Relaxed structures: Hg0.25Mg0.75S0.875Te0.125/GaAs0.3125P0.0625Sb0.625 on InP(110)

Each layer is strained to the substrate's lattice, and an alloy is one quasirandom cell.

Bulk GaAs0.3125P0.0625Sb0.625, strained in its (110) plane (5 As, 16 Ga, 1 P and 10 Sb atoms), relaxed in r2SCAN+rVV10:
32
Lattice="8.3226 0 0 0 11.77 0 0 0 8.4144" pbc="T T T"
Sb 2.036 4.467 1.097
Sb 6.279 4.478 1.1
Ga 8.305 6.107 1.11
Sb 2.051 10.241 1.087
As 6.293 10.223 1.087
Ga 4.276 11.63 1.061
Ga 4.168 5.973 1.175
Ga 8.228 11.743 1.152
Sb 4.191 1.413 3.155
As 8.282 1.403 3.154
Ga 1.962 2.836 3.157
Ga 6.35 2.888 3.156
As 4.185 7.419 3.155
P 8.299 7.412 3.154
Ga 2.025 8.663 3.156
Ga 6.302 8.797 3.157
Ga 4.168 5.971 5.135
Sb 2.036 4.467 5.216
Sb 6.279 4.477 5.212
Ga 8.305 6.107 5.198
Sb 2.05 10.242 5.224
As 6.293 10.223 5.226
Ga 4.276 11.63 5.248
Ga 8.227 11.744 5.157
Sb 4.201 1.416 7.362
Sb 8.287 1.423 7.362
Ga 2.075 2.96 7.364
Ga 6.25 3.022 7.364
Sb 4.181 7.392 7.362
As 8.284 7.4 7.361
Ga 1.964 8.778 7.362
Ga 6.343 8.915 7.364

A superlattice of the two layers (10 As, 32 Ga, 8 Hg, 24 Mg, 2 P, 28 S, 20 Sb and 4 Te atoms), relaxed in r2SCAN:
128
Lattice="8.3226 0 0 0 11.77 0 0 0 32.9894" pbc="T T T"
Hg 8.316 5.84 0.677
Hg 0.011 0.027 0.901
Hg 4.16 5.831 0.942
S 6.255 4.184 1.04
S 6.192 10.141 0.989
S 2.113 10.155 1.039
S 2.067 4.178 1.064
Mg 4.15 11.53 1.135
Mg 6.252 2.486 2.842
S 4.128 1.22 3.1
Mg 2.084 2.702 3.085
Te 0.018 7.248 3.102
Mg 2.226 8.801 3.086
Mg 6.084 8.767 3.078
S 0.045 1.287 3.195
S 4.131 7.313 3.166
Te 6.206 4.301 4.897
S 2.132 4.179 5.11
Mg 3.955 5.845 5.11
S 2.104 10.173 5.108
S 6.215 10.182 5.101
Mg 0.008 11.506 5.092
Mg 4.152 11.559 5.121
Mg 0.207 5.664 5.316
Hg 6.218 2.547 6.979
S 0.103 1.207 7.059
S 4.043 1.173 7.117
Mg 2.101 2.68 7.075
S 0.025 7.285 7.119
S 4.135 7.283 7.085
Mg 6.241 8.628 7.055
Mg 2.08 8.662 7.075
S 2.201 10.1 9.049
S 2.114 4.079 9.088
S 6.218 4.098 9.08
Hg 4.176 5.672 9.13
S 6.146 10.091 9.074
Mg 4.156 11.56 9.098
Hg 8.314 5.583 9.163
Hg 0.023 11.477 9.152
Mg 6.244 2.488 10.905
S 4.137 1.214 11.109
Mg 2.108 2.694 11.109
Mg 2.278 8.835 11.088
Mg 6.077 8.79 11.145
S 0.047 1.275 11.215
S 4.146 7.283 11.215
Te 0.05 7.294 11.321
Te 6.218 4.255 12.965
S 2.135 4.163 13.126
S 2.121 10.237 13.087
Mg 3.991 5.803 13.177
S 6.222 10.207 13.159
Mg 8.32 11.548 13.175
Mg 4.186 11.607 13.163
Mg 0.188 5.601 13.5
Mg 2.069 8.676 14.975
Mg 2.097 2.647 15.072
Mg 6.231 8.727 15.138
S 0.042 1.242 15.193
S 4.134 1.233 15.192
S 4.142 7.312 15.17
S 8.319 7.329 15.284
Hg 6.237 2.851 15.363
Sb 2.024 4.559 17.142
Sb 2.051 10.324 17.159
As 6.278 10.363 17.211
Ga 4.241 11.736 17.194
Ga 8.252 0.067 17.253
Sb 6.251 4.673 17.342
Ga 4.096 6.131 17.286
Ga 0.027 6.206 17.412
Sb 4.178 1.602 19.243
As 8.286 1.598 19.214
As 4.181 7.622 19.249
Ga 1.966 3.052 19.29
P 8.296 7.624 19.343
Ga 2.025 8.88 19.307
Ga 6.295 9.035 19.298
Ga 6.336 3.066 19.374
Ga 8.228 0.178 21.238
Ga 4.169 6.152 21.224
Ga 4.272 0.054 21.351
Sb 2.035 4.653 21.369
Sb 6.282 4.664 21.419
Ga 8.309 6.298 21.359
Sb 2.046 10.439 21.387
As 6.292 10.423 21.379
Sb 4.196 1.607 23.479
Sb 8.285 1.617 23.462
Ga 2.073 3.153 23.525
Sb 4.176 7.578 23.459
As 8.286 7.598 23.504
Ga 1.965 8.979 23.532
Ga 6.336 9.105 23.506
Ga 6.245 3.209 23.564
Ga 4.275 0.063 25.598
Ga 8.307 6.292 25.638
As 6.286 10.418 25.64
Ga 8.224 0.164 25.66
Sb 2.033 4.646 25.687
Sb 6.281 4.661 25.714
Ga 4.166 6.153 25.682
Sb 2.053 10.44 25.679
Sb 4.192 1.601 27.705
As 8.276 1.582 27.674
As 4.182 7.611 27.654
P 8.297 7.609 27.655
Ga 6.296 8.993 27.71
Ga 1.959 3.015 27.766
Ga 6.35 3.078 27.788
Ga 2.024 8.854 27.751
Ga 4.159 6.138 29.594
Ga 8.226 0.135 29.653
Ga 8.319 6.309 29.659
Ga 4.268 0.073 29.807
Sb 2.033 4.652 29.839
As 6.274 10.403 29.797
Sb 6.284 4.677 29.857
Sb 2.057 10.42 29.854
Sb 8.298 1.664 31.775
Sb 4.159 7.516 31.828
As 8.307 7.585 31.78
Ga 6.307 9.012 31.899
Sb 4.186 1.506 31.985
Ga 2.141 3.102 31.992
Ga 6.178 3.147 31.987
Ga 1.993 8.956 32.029
